Relaxed structures from a DFT study of Ge (Fd-3m); under a constant hydrostatic pressure of 8 GPa, in tension along [111]

They can include metastable forms, forms that only their symmetry keeps from distorting, and reference structures, such as a clean host or a free molecule. Many lattices were held, and may come from another functional.

The crystal (Ge), relaxed in r2SCAN with its tensile strain held at 1% and its other strains free, under a hydrostatic pressure of 8 GPa:
{"group": "R-3m", "cell": {"a": 3.889, "c": 9.642}, "sites": [["Ge", "6c", 0, 0, 0.3756]]}

The crystal (Ge), relaxed in r2SCAN with its tensile strain held at 2.5% and its other strains free, under a hydrostatic pressure of 8 GPa:
{"group": "R-3m", "cell": {"a": 3.878, "c": 9.786}, "sites": [["Ge", "6c", 0, 0, 0.3764]]}

The crystal (Ge), relaxed in r2SCAN with its tensile strain held at 5% and its other strains free, under a hydrostatic pressure of 8 GPa:
{"group": "R-3m", "cell": {"a": 3.862, "c": 10.024}, "sites": [["Ge", "6c", 0, 0, 0.3775]]}

The crystal (Ge), relaxed in r2SCAN with its tensile strain held at 7.5% and its other strains free, under a hydrostatic pressure of 8 GPa:
{"group": "R-3m", "cell": {"a": 3.847, "c": 10.263}, "sites": [["Ge", "6c", 0, 0, 0.1217]]}

The crystal (Ge), relaxed in r2SCAN with its tensile strain held at 10% and its other strains free, under a hydrostatic pressure of 8 GPa:
{"group": "R-3m", "cell": {"a": 3.834, "c": 10.502}, "sites": [["Ge", "6c", 0, 0, 0.379]]}

The crystal (Ge), relaxed in r2SCAN with its tensile strain held at 12.5% and its other strains free, under a hydrostatic pressure of 8 GPa:
{"group": "R-3m", "cell": {"a": 3.822, "c": 10.74}, "sites": [["Ge", "6c", 0, 0, 0.3795]]}

The crystal (Ge), relaxed in r2SCAN with its tensile strain held at 15% and its other strains free, under a hydrostatic pressure of 8 GPa:
{"group": "R-3m", "cell": {"a": 3.806, "c": 10.979}, "sites": [["Ge", "6c", 0, 0, 0.1201]]}

The crystal (Ge), relaxed in r2SCAN with its tensile strain held at 17.5% and its other strains free, under a hydrostatic pressure of 8 GPa:
{"group": "R-3m", "cell": {"a": 3.786, "c": 11.218}, "sites": [["Ge", "6c", 0, 0, 0.3803]]}

The crystal (Ge), relaxed in r2SCAN with its tensile strain held at 22.5% and its other strains free, under a hydrostatic pressure of 8 GPa:
{"group": "R-3m", "cell": {"a": 3.744, "c": 11.695}, "sites": [["Ge", "6c", 0, 0, 0.1191]]}

The crystal (Ge), relaxed in r2SCAN with its tensile strain held at 25% and its other strains free, under a hydrostatic pressure of 8 GPa:
{"group": "R-3m", "cell": {"a": 3.715, "c": 11.934}, "sites": [["Ge", "6c", 0, 0, 0.3813]]}

The crystal (Ge), relaxed in r2SCAN with its tensile strain held at 20% and its other strains free, under a hydrostatic pressure of 8 GPa:
{"group": "R-3m", "cell": {"a": 3.766, "c": 11.456}, "sites": [["Ge", "6c", 0, 0, 0.3807]]}

The crystal (Ge), relaxed in PBEsol with its tensile strain held at 1% and its other strains free, under a hydrostatic pressure of 8 GPa:
{"group": "R-3m", "cell": {"a": 3.88, "c": 9.62}, "sites": [["Ge", "6c", 0, 0, 0.3756]]}

The crystal (Ge), relaxed in PBEsol with its tensile strain held at 2.5% and its other strains free, under a hydrostatic pressure of 8 GPa:
{"group": "R-3m", "cell": {"a": 3.868, "c": 9.763}, "sites": [["Ge", "6c", 0, 0, 0.3765]]}

The crystal (Ge), relaxed in PBEsol with its tensile strain held at 5% and its other strains free, under a hydrostatic pressure of 8 GPa:
{"group": "R-3m", "cell": {"a": 3.849, "c": 10.001}, "sites": [["Ge", "6c", 0, 0, 0.3778]]}

The crystal (Ge), relaxed in PBEsol with its tensile strain held at 7.5% and its other strains free, under a hydrostatic pressure of 8 GPa:
{"group": "R-3m", "cell": {"a": 3.832, "c": 10.24}, "sites": [["Ge", "6c", 0, 0, 0.1212]]}

The crystal (Ge), relaxed in PBEsol with its tensile strain held at 10% and its other strains free, under a hydrostatic pressure of 8 GPa:
{"group": "R-3m", "cell": {"a": 3.815, "c": 10.478}, "sites": [["Ge", "6c", 0, 0, 0.3797]]}

The crystal (Ge), relaxed in PBEsol with its tensile strain held at 12.5% and its other strains free, under a hydrostatic pressure of 8 GPa:
{"group": "R-3m", "cell": {"a": 3.799, "c": 10.716}, "sites": [["Ge", "6c", 0, 0, 0.3805]]}

The crystal (Ge), relaxed in PBEsol with its tensile strain held at 15% and its other strains free, under a hydrostatic pressure of 8 GPa:
{"group": "R-3m", "cell": {"a": 3.777, "c": 10.954}, "sites": [["Ge", "6c", 0, 0, 0.1187]]}

The crystal (Ge), relaxed in PBEsol with its tensile strain held at 20% and its other strains free, under a hydrostatic pressure of 8 GPa:
{"group": "R-3m", "cell": {"a": 3.717, "c": 11.43}, "sites": [["Ge", "6c", 0, 0, 0.3831]]}

The crystal (Ge), relaxed in PBEsol with its tensile strain held at 22.5% and its other strains free, under a hydrostatic pressure of 8 GPa:
{"group": "R-3m", "cell": {"a": 3.653, "c": 11.668}, "sites": [["Ge", "6c", 0, 0, 0.1144]]}

The crystal (Ge), relaxed in PBEsol with its tensile strain held at 17.5% and its other strains free, under a hydrostatic pressure of 8 GPa:
{"group": "R-3m", "cell": {"a": 3.748, "c": 11.192}, "sites": [["Ge", "6c", 0, 0, 0.1177]]}

The crystal (Ge), relaxed in PBEsol with its tensile strain held at 21.25% and its other strains free, under a hydrostatic pressure of 8 GPa:
{"group": "R-3m", "cell": {"a": 3.687, "c": 11.549}, "sites": [["Ge", "6c", 0, 0, 0.1156]]}

The crystal (Ge), relaxed in PBEsol with its tensile strain held at 18.74% and its other strains free, under a hydrostatic pressure of 8 GPa:
{"group": "R-3m", "cell": {"a": 3.729, "c": 11.31}, "sites": [["Ge", "6c", 0, 0, 0.1171]]}

The crystal (Ge), relaxed in RPBE with its tensile strain held at 1% and its other strains free, under a hydrostatic pressure of 8 GPa:
{"group": "R-3m", "cell": {"a": 3.953, "c": 9.802}, "sites": [["Ge", "6c", 0, 0, 0.3756]]}

The crystal (Ge), relaxed in RPBE with its tensile strain held at 2.5% and its other strains free, under a hydrostatic pressure of 8 GPa:
{"group": "R-3m", "cell": {"a": 3.942, "c": 9.947}, "sites": [["Ge", "6c", 0, 0, 0.3764]]}

The crystal (Ge), relaxed in RPBE with its tensile strain held at 5% and its other strains free, under a hydrostatic pressure of 8 GPa:
{"group": "R-3m", "cell": {"a": 3.924, "c": 10.19}, "sites": [["Ge", "6c", 0, 0, 0.3776]]}

The crystal (Ge), relaxed in RPBE with its tensile strain held at 7.5% and its other strains free, under a hydrostatic pressure of 8 GPa:
{"group": "R-3m", "cell": {"a": 3.909, "c": 10.432}, "sites": [["Ge", "6c", 0, 0, 0.3785]]}

The crystal (Ge), relaxed in RPBE with its tensile strain held at 10% and its other strains free, under a hydrostatic pressure of 8 GPa:
{"group": "R-3m", "cell": {"a": 3.896, "c": 10.675}, "sites": [["Ge", "6c", 0, 0, 0.3791]]}

The crystal (Ge), relaxed in RPBE with its tensile strain held at 12.5% and its other strains free, under a hydrostatic pressure of 8 GPa:
{"group": "R-3m", "cell": {"a": 3.881, "c": 10.918}, "sites": [["Ge", "6c", 0, 0, 0.3798]]}

The crystal (Ge), relaxed in RPBE with its tensile strain held at 15% and its other strains free, under a hydrostatic pressure of 8 GPa:
{"group": "R-3m", "cell": {"a": 3.862, "c": 11.16}, "sites": [["Ge", "6c", 0, 0, 0.3805]]}

The crystal (Ge), relaxed in RPBE with its tensile strain held at 17.5% and its other strains free, under a hydrostatic pressure of 8 GPa:
{"group": "R-3m", "cell": {"a": 3.84, "c": 11.403}, "sites": [["Ge", "6c", 0, 0, 0.3809]]}

The crystal (Ge), relaxed in RPBE with its tensile strain held at 22.5% and its other strains free, under a hydrostatic pressure of 8 GPa:
{"group": "R-3m", "cell": {"a": 3.784, "c": 11.888}, "sites": [["Ge", "6c", 0, 0, 0.118]]}

The crystal (Ge), relaxed in RPBE with its tensile strain held at 25% and its other strains free, under a hydrostatic pressure of 8 GPa:
{"group": "R-3m", "cell": {"a": 3.739, "c": 12.131}, "sites": [["Ge", "6c", 0, 0, 0.1165]]}

The crystal (Ge), relaxed in RPBE with its tensile strain held at 20% and its other strains free, under a hydrostatic pressure of 8 GPa:
{"group": "R-3m", "cell": {"a": 3.813, "c": 11.646}, "sites": [["Ge", "6c", 0, 0, 0.3815]]}
